Relaxed surfaces of Ca3Si2O7 (Ima2)

Miller indices refer to the conventional cell with roughly a = 22.0 Å, b = 5.1 Å, c = 11.5 Å. A slab's termination, or an adsorbate's site, needn't be the most stable one. Unless it was free, the lattice is the bulk crystal's, which may come from another functional.

A (112) slab (36 Ca, 84 O and 24 Si atoms), relaxed in r2SCAN with the first 58 atoms held:
144
Lattice="12.6423 0 0 -5.4254 13.4941 0 0 0 27.6368" pbc="T T F"
O 11.369 0.359 11.546
O -0.466 11.752 11.549
Ca 7.449 6.825 11.67
Ca 7.34 2.798 11.796
Ca 7.817 10.573 11.778
O 2.709 1.673 11.936
O 6.106 0.664 12.267
Ca -2.069 5.155 12.283
O -2.922 7.429 12.288
Si 2.078 0.263 12.418
O 6.433 8.794 12.362
O 2.098 9.587 12.406
O 11.147 2.889 12.461
O 2.896 4.636 12.639
Ca 0.738 7.598 12.869
Ca 1.025 3.288 13.098
O 3.326 11.936 13.121
Si 6.451 13.427 13.078
O 6.65 11.851 13.172
O 0.676 0.756 13.259
O -3.241 9.969 13.257
O -0.166 5.562 13.547
Si -2.597 8.478 13.489
Si 2.366 10.702 13.538
Ca 4.359 1.742 13.566
O 5.888 3.53 13.607
Ca 4.714 5.448 13.627
O -2.408 13.188 13.623
O 4.411 7.911 13.725
O -0.996 8.768 13.697
Ca -1.181 11.195 13.676
Si 6.078 8.266 13.849
O 8.134 2.329 14.047
O 6.731 6.781 14.011
Ca 7.482 0.071 14.179
O 10.841 0.387 14.197
O 1.071 11.328 14.306
Ca 10.276 2.473 14.718
O 10.21 4.921 14.693
O 1.952 7.602 14.73
Si 6.799 2.895 14.815
O 3.23 9.982 14.824
Si 3.354 8.322 14.95
O 2.673 2.519 14.998
Si -0.852 5.211 14.97
O -3.138 8.012 14.977
Ca 5.145 11.677 14.97
O 6.296 9.315 15.053
O 5.982 1.543 15.293
O -0.251 3.644 15.29
Ca 8.472 10.11 15.414
Ca 1.623 0.363 15.522
Ca 8.362 6.083 15.539
O 3.731 4.958 15.68
O 7.128 3.949 16.011
Ca -1.047 8.439 16.027
O -1.9 10.714 16.032
O 7.456 12.079 16.106
O 6.894 10.212 7.827
Ca 6.702 7.423 8.272
O -3.933 12.37 8.324
O 9.602 4.431 8.491
Si 8.086 10.954 8.724
O 5.587 5.719 8.774
O 0.669 6.354 8.751
Ca -0.606 4.479 9.087
Si 5.682 10.411 9.088
O 4.427 11.353 9.172
O 8.472 6.841 9.485
O 2.364 8.532 9.486
O -3.444 10.061 9.503
O 5.575 8.899 9.591
Ca 0.069 0.205 9.659
Si 9.235 5.352 9.707
O 11.633 2.185 9.839
Si 1.212 7.426 9.767
Ca -2.101 12.063 9.829
O 6.888 11.338 9.887
O 4.712 0.297 9.966
O 3.431 4.679 10.001
Ca 3.902 2.35 10.117
Si 5.086 5.057 10.126
Ca -2.194 8.021 10.115
O -1.891 5.856 10.245
O 1.658 12.522 10.34
Ca 1.278 10.276 10.411
O 5.65 3.576 10.497
O 0.017 8.314 10.531
O 0.983 4.12 10.895
Ca 3.748 12.807 10.857
Si 0.334 13.12 11.048
O 9.196 1.599 11.063
O 8.531 4.794 11.118
O 1.992 6.627 11.113
Ca 4.038 8.14 11.081
Si 10.758 1.954 11.185
Si 2.298 4.989 11.17
O -3.758 12.778 11.216
O 5.233 6.126 11.367
Si 3.101 3.55 16.185
O -0.477 6.174 16.192
O 2.997 12.902 16.169
O 3.889 7.965 16.427
Ca 1.759 10.851 16.533
Ca 1.833 6.627 16.841
O 9.681 1.706 16.921
Si 0.304 3.253 16.859
O 0.604 1.664 17.015
O 1.702 4.094 16.981
O -2.157 13.26 16.981
Ca 5.294 0.987 17.265
O 4.11 2.943 17.311
Ca 5.43 4.945 17.281
O 6.866 6.788 17.267
Ca 5.794 8.744 17.343
Si -1.583 11.72 17.293
Si 8.686 0.46 17.366
O 0.769 8.953 17.364
O 5.347 11.216 17.411
Si 6.995 11.55 17.577
O 0.007 11.988 17.602
O 9.126 5.517 17.739
O 7.698 10.094 17.757
Ca 8.297 3.364 17.902
O 7.398 1.168 18.046
O -0.808 3.571 17.977
Ca 11.431 1.192 18.274
Ca -1.345 5.787 18.325
O -1.541 8.116 18.266
Si 7.81 6.192 18.518
O 2.856 11.027 18.475
O 7.254 12.74 18.644
O 4.203 13.251 18.566
Si 0.062 8.307 18.726
O -2.352 11.383 18.706
O 0.644 6.796 18.833
Si 4.342 11.57 18.799
Ca -3.366 13.363 18.831
O 6.968 4.858 18.975
Ca -3.293 9.205 19.123
O 8.233 7.355 19.514
Ca 0.968 11.132 19.547
O 0.132 9.28 19.994
O 5.086 11.077 20.058

A (100) slab (12 Ca, 28 O and 8 Si atoms), relaxed in r2SCAN:
48
Lattice="5.0843 0 0 0 11.4356 0 0 0 26.005" pbc="T T F"
Si 0.082 8.57 7.274
O 3.572 2.24 7.787
Ca 4.828 0.25 7.915
O 4.137 9.548 8.056
O 2.2 1.907 8.32
O 0.783 7.595 8.419
O 1.519 11.023 9.408
Si 2.328 0.971 9.725
O 0.776 5.184 9.704
Ca 2.616 8.794 9.728
Ca 4.971 3.147 9.754
Si 0.254 6.714 9.768
O 3.91 0.814 9.919
O 3.75 6.853 9.865
O 1.503 1.732 10.9
O 1.073 7.452 10.993
Ca 2.492 5.544 11.221
Ca 0.119 11.163 11.314
O 3.986 3.696 11.703
O 3.627 9.471 11.692
O 3.634 0.295 13.003
Ca 2.509 2.358 13.003
O 1.205 4.448 13.003
Si 4.665 4.462 13.003
O 4.007 5.968 13.003
Ca 5.083 7.995 13.003
O 1.361 10.206 13.003
Si 2.985 10.213 13.003
O 3.986 3.696 14.303
O 3.627 9.471 14.313
Ca 0.119 11.163 14.691
Ca 2.492 5.544 14.784
O 1.073 7.452 15.012
O 1.503 1.732 15.105
O 3.91 0.814 16.086
O 3.75 6.853 16.14
Si 0.254 6.714 16.237
Si 2.328 0.971 16.28
Ca 4.971 3.147 16.251
O 0.776 5.184 16.301
Ca 2.616 8.794 16.277
O 1.519 11.023 16.597
O 0.783 7.595 17.586
O 2.2 1.907 17.685
O 4.137 9.548 17.949
Ca 4.828 0.25 18.09
O 3.572 2.24 18.218
Si 0.082 8.57 18.731

A (001) slab (24 Ca, 56 O and 16 Si atoms), relaxed in r2SCAN with the first 38 atoms held:
96
Lattice="5.0843 0 0 0 21.9701 0 0 0 25.7513" pbc="T T F"
Si 0 0 10.883
Si 0 10.985 10.883
Ca 2.558 2.291 11.143
Ca 2.558 8.694 11.143
Ca 2.526 13.277 11.143
Ca 2.526 19.679 11.143
O 4.175 0.921 11.81
O 3.575 4.2 11.76
O 3.575 6.785 11.76
O 4.175 10.064 11.81
O 0.909 11.906 11.81
O 1.509 15.185 11.76
O 1.509 17.77 11.76
O 0.909 21.049 11.81
O 1.285 5.493 12.52
Si 2.912 5.493 12.523
Si 2.172 16.478 12.523
O 3.799 16.478 12.52
O 1.56 2.015 13.228
O 1.56 8.97 13.228
O 3.524 13 13.228
O 3.524 19.955 13.228
Ca 5.068 3.695 13.508
Ca 5.068 7.29 13.508
Ca 0.016 14.68 13.508
Ca 0.016 18.275 13.508
Ca 0 0 13.772
Ca 0 10.985 13.772
O 3.599 5.493 14.025
O 1.486 16.478 14.025
O 3.851 2.113 14.737
Si 2.243 2.205 14.683
Si 2.243 8.78 14.683
O 3.851 8.872 14.737
O 1.233 13.098 14.737
Si 2.841 13.19 14.683
Si 2.841 19.765 14.683
O 1.233 19.857 14.737
O 1.201 1.81 7.462
O 1.201 9.175 7.462
O 3.883 12.795 7.462
O 3.883 20.16 7.462
Ca 2.664 3.649 7.925
Ca 2.664 7.336 7.925
Ca 2.42 14.634 7.925
Ca 2.42 18.321 7.925
Ca 2.542 0 8.167
Ca 2.542 10.985 8.167
O 3.637 5.493 8.322
O 1.447 16.478 8.322
O 3.865 1.962 8.799
Si 0.392 2.097 8.831
Si 0.392 8.888 8.831
O 3.865 9.023 8.799
O 1.22 12.947 8.799
Si 4.692 13.082 8.831
Si 4.692 19.873 8.831
O 1.22 20.008 8.799
O 0.991 3.456 9.501
O 0.991 7.529 9.501
O 4.093 14.441 9.501
O 4.093 18.514 9.501
O 0.988 0.87 9.846
O 0.988 10.115 9.846
O 4.096 11.855 9.846
O 4.096 21.1 9.846
Ca 4.971 5.493 10.279
Ca 0.114 16.478 10.279
O 1.513 3.511 15.322
O 1.513 7.474 15.322
O 3.571 14.496 15.322
O 3.571 18.459 15.322
O 1.6 0.917 15.563
O 1.6 10.068 15.563
O 3.484 11.902 15.563
O 3.484 21.053 15.563
Ca 2.501 5.493 16.128
Ca 2.584 16.478 16.128
Si 2.542 0 16.662
Si 2.542 10.985 16.662
Ca 5.068 2.262 16.857
Ca 5.068 8.723 16.857
Ca 0.016 13.247 16.857
Ca 0.016 19.708 16.857
O 4.1 4.195 17.318
O 4.1 6.791 17.318
O 0.984 15.18 17.318
O 0.984 17.776 17.318
O 3.537 0.917 17.455
O 3.537 10.068 17.455
O 1.548 11.902 17.455
O 1.548 21.053 17.455
Si 4.891 5.493 17.721
Si 0.193 16.478 17.721
O 1.31 5.493 18.074
O 3.774 16.478 18.074

A (201) slab (36 Ca, 84 O and 24 Si atoms), relaxed in r2SCAN with the first 48 atoms held:
144
Lattice="5.0843 0 0 0 31.714 0 0 0 26.4224" pbc="T T F"
Ca 2.558 6.488 11.508
O 1.56 14.064 11.471
Ca 2.526 22.345 11.508
O 3.524 29.921 11.471
Ca 0.006 9.587 11.992
O 3.575 11.492 12.03
Ca 5.078 25.444 11.992
O 1.509 27.349 12.03
O 3.497 0.668 12.29
O 3.451 3.342 12.332
O 1.587 16.525 12.29
O 1.633 19.199 12.332
Si 2.542 2.036 12.354
Si 2.542 17.893 12.354
O 0.982 5.123 12.526
O 4.102 20.98 12.526
Si 2.243 14.982 12.616
O 3.851 15.085 12.587
Si 2.841 30.839 12.616
O 1.233 30.942 12.587
Ca 5.068 13.102 12.877
Ca 0.016 28.959 12.877
O 1.008 7.705 12.961
O 4.076 23.562 12.961
Si 0.299 6.303 13.397
Si 4.785 22.16 13.397
O 3.776 6.279 13.501
O 1.285 11.144 13.488
Si 2.912 11.147 13.491
O 1.309 22.136 13.501
Si 2.172 27.004 13.491
O 3.799 27.001 13.488
O 1.633 2.066 13.66
O 3.451 17.923 13.66
O 3.575 9.701 13.894
O 1.509 25.558 13.894
O 1.534 14.602 14.034
O 3.55 30.46 14.034
Ca 0.016 0.635 14.187
Ca 5.068 16.492 14.187
Ca 2.542 4.119 14.356
Ca 2.542 19.976 14.356
O 3.599 12.23 14.531
O 1.486 28.087 14.531
Ca 2.558 7.934 14.843
Ca 2.526 23.791 14.843
O 0.955 6.039 14.951
O 4.13 21.896 14.951
O 0.515 14.903 7.456
O 4.569 30.76 7.456
Ca 0.003 1.192 7.659
O 0.891 9.623 7.678
Ca 5.081 17.049 7.659
O 4.194 25.48 7.678
O 3.956 6.953 7.983
O 1.128 22.81 7.983
O 0.975 12.296 8.183
O 4.11 28.153 8.183
Ca 2.447 5.322 8.276
Si 0.18 13.662 8.34
Ca 2.637 21.179 8.276
Si 4.904 29.519 8.34
O 1.717 3.144 8.516
O 3.367 19.001 8.516
Ca 2.781 8.946 8.574
Ca 2.303 24.803 8.574
Si 0.374 10.71 8.701
Si 4.71 26.567 8.701
O 1.636 0.546 8.85
O 3.869 10.905 8.814
O 3.448 16.403 8.85
O 1.215 26.762 8.814
Si 2.319 1.901 9.379
Si 4.654 6.801 9.448
Si 2.765 17.758 9.379
Si 0.431 22.658 9.448
O 3.94 1.833 9.473
O 1.186 6.624 9.515
O 1.145 17.69 9.473
O 3.898 22.481 9.515
O 4.354 13.788 9.606
O 0.73 29.645 9.606
O 3.94 5.376 9.981
O 1.144 21.233 9.981
O 1.119 10.535 10.147
O 3.965 26.392 10.147
Ca 2.651 12.244 10.178
Ca 2.433 28.101 10.178
O 4.066 7.971 10.436
O 1.018 23.828 10.436
Ca 4.948 15.748 10.663
Ca 0.136 31.605 10.663
O 1.643 1.992 10.94
O 3.442 17.849 10.94
Ca 0.007 3.757 10.979
Ca 5.077 19.614 10.979
O 4.043 2.403 15.389
Ca 0.023 10.718 15.434
O 1.041 18.26 15.389
Ca 5.061 26.575 15.434
O 3.962 15.612 15.89
O 1.122 31.469 15.89
Ca 2.548 13.783 16.01
Ca 2.537 29.64 16.01
O 4.059 4.88 16.256
Si 5.077 6.181 16.325
O 4.209 7.52 16.285
O 1.026 20.737 16.256
Si 0.007 22.038 16.325
O 0.875 23.377 16.285
O 1.222 3.432 16.526
O 1.632 9.27 16.45
O 3.862 19.289 16.526
O 3.453 25.127 16.45
Si 4.698 3.267 16.574
Si 0.387 19.124 16.574
O 1.582 11.813 16.875
O 3.502 27.67 16.875
O 1.231 15.217 17.118
O 3.853 31.074 17.118
Ca 2.595 1.195 17.151
Ca 2.489 17.052 17.151
Si 2.255 10.434 17.45
Si 4.718 15.272 17.355
Si 2.829 26.291 17.45
Si 0.367 31.129 17.355
O 3.889 10.423 17.515
O 1.196 26.28 17.515
O 0.894 6.248 17.666
O 4.17 13.745 17.698
O 4.19 22.105 17.666
O 0.914 29.602 17.698
O 3.95 3.033 17.98
Ca 2.358 4.545 18.004
Ca 0.164 8.548 18.032
O 1.135 18.89 17.98
Ca 2.726 20.402 18.004
Ca 4.921 24.405 18.032
O 0.89 0.545 18.356
O 4.195 16.402 18.356
Ca 0.098 12.107 18.541
Ca 4.987 27.964 18.541
O 1.528 10.169 18.891
O 3.556 26.026 18.891
